Relaxed structures: InAs0.5P0.5/In0.4375Al0.1875Ga0.375As on In0.75Al0.25As(001)

Each layer is strained to the substrate's lattice, and an alloy is one quasirandom cell.

Bulk InAs0.5P0.5, strained in its (001) plane (InAs0.5P0.5), relaxed in r2SCAN+rVV10:
{"group": "C2", "cell": {"a": 11.962, "b": 11.962, "c": 11.974, "beta": 90.0}, "sites": [["As", "4c", 0.125, 0.8732, 0.8732], ["As", "4c", 0.1251, 0.3768, 0.8727], ["As", "4c", 0.1267, 0.125, 0.623], ["As", "4c", 0.1269, 0.125, 0.1271], ["In", "2a", 0, 0.2502, 0], ["In", "2a", 0, 0.7443, 0], ["In", "2b", 0, 0.2557, 0.5], ["In", "2b", 0, 0.7497, 0.5], ["In", "4c", 0.0026, 0.5029, 0.2542], ["In", "4c", 0.0028, 0.997, 0.2542], ["In", "4c", 0.2443, 0.75, 0.2503], ["In", "4c", 0.2469, 0.5027, 0.004], ["In", "4c", 0.2471, 0.4974, 0.5038], ["In", "4c", 0.2497, 0.7501, 0.7419], ["P", "4c", 0.123, 0.625, 0.1272], ["P", "4c", 0.1233, 0.625, 0.6229], ["P", "4c", 0.125, 0.3769, 0.3769], ["P", "4c", 0.1251, 0.8731, 0.3774]]}

A superlattice of the two layers (5 Al, 38 As, 7 Ga, 36 In and 10 P atoms), relaxed in r2SCAN:
96
Lattice="8.4584 0 0 0 8.4584 0 0 0 35.0581" pbc="T T T"
In 4.221 0.053 0.682
In 0.006 0.044 0.753
In 0.043 4.196 0.791
In 4.186 4.183 0.764
As 2.136 0.017 2.264
As 6.321 0.018 2.252
P 2.125 4.216 2.26
As 6.334 4.215 2.266
In 2.155 6.297 3.743
In 6.337 2.113 3.808
In 2.122 2.165 3.759
In 6.298 6.348 3.788
As 0.016 2.131 5.306
As 4.213 2.13 5.316
As 0.013 6.331 5.264
P 4.212 6.328 5.259
In 4.181 8.398 6.748
In 0 4.243 6.847
In 4.227 4.29 6.796
In 0.05 8.449 6.799
P 2.131 4.248 8.26
P 6.325 4.25 8.259
P 2.133 8.441 8.261
As 6.328 8.443 8.256
In 2.163 2.115 9.674
In 6.292 2.162 9.722
In 2.121 6.344 9.718
In 6.338 6.301 9.766
As 0.014 2.128 11.183
P 4.211 2.122 11.197
P 0.016 6.329 11.163
P 4.213 6.339 11.183
In 4.178 4.24 12.635
In 0.001 8.4 12.634
In 4.226 8.451 12.624
In 0.052 4.287 12.679
P 2.129 4.265 14.149
As 6.33 4.265 14.129
As 2.111 8.426 14.172
As 6.346 8.422 14.17
In 6.363 2.133 15.624
In 2.096 2.171 15.588
In 2.147 6.289 15.705
In 6.309 6.322 15.745
As 4.218 2.118 17.097
As 0.011 2.209 17.171
P 4.216 6.337 17.202
As 0.011 6.244 17.256
In 4.215 -0.001 18.625
Ga 0.003 4.19 18.626
In 4.226 4.227 18.634
In 0.014 0.032 18.651
As 2.005 4.129 20.068
As 6.453 4.136 20.052
As 2.122 0.093 20.198
As 6.335 0.087 20.161
Al 2.084 2.149 21.539
Al 6.37 2.145 21.501
In 6.385 6.307 21.542
In 2.071 6.301 21.555
As 4.247 2.229 22.806
As 8.435 2.116 22.906
As 4.232 6.24 23.013
As 8.453 6.348 23.128
In 4.248 0.059 24.336
Ga 4.25 4.178 24.326
Ga 8.442 4.178 24.336
Ga 8.437 0.057 24.352
As 2.117 4.119 25.622
As 2.006 0.105 25.732
As 6.348 4.211 25.7
As 6.449 0.006 25.807
Al 2.082 2.148 27.076
Ga 6.381 2.145 27.078
In 2.084 6.305 27.094
Ga 6.385 6.301 27.102
As 4.23 2.114 28.315
As 0 2.228 28.44
As 4.333 6.345 28.467
As 8.364 6.232 28.586
In 4.258 0.06 29.933
In 8.432 0.053 29.934
In 4.248 4.171 29.928
Ga 8.431 4.171 29.956
As 2.115 0.102 31.439
As 2.018 4.126 31.355
As 6.433 4.105 31.402
As 6.346 0.114 31.504
Al 2.09 2.134 32.821
In 2.094 6.322 32.815
In 6.362 6.309 32.844
Al 6.367 2.14 32.879
As 4.212 2.155 34.143
As 0.016 2.131 34.206
As 4.217 6.318 34.324
As 0.01 6.337 34.369
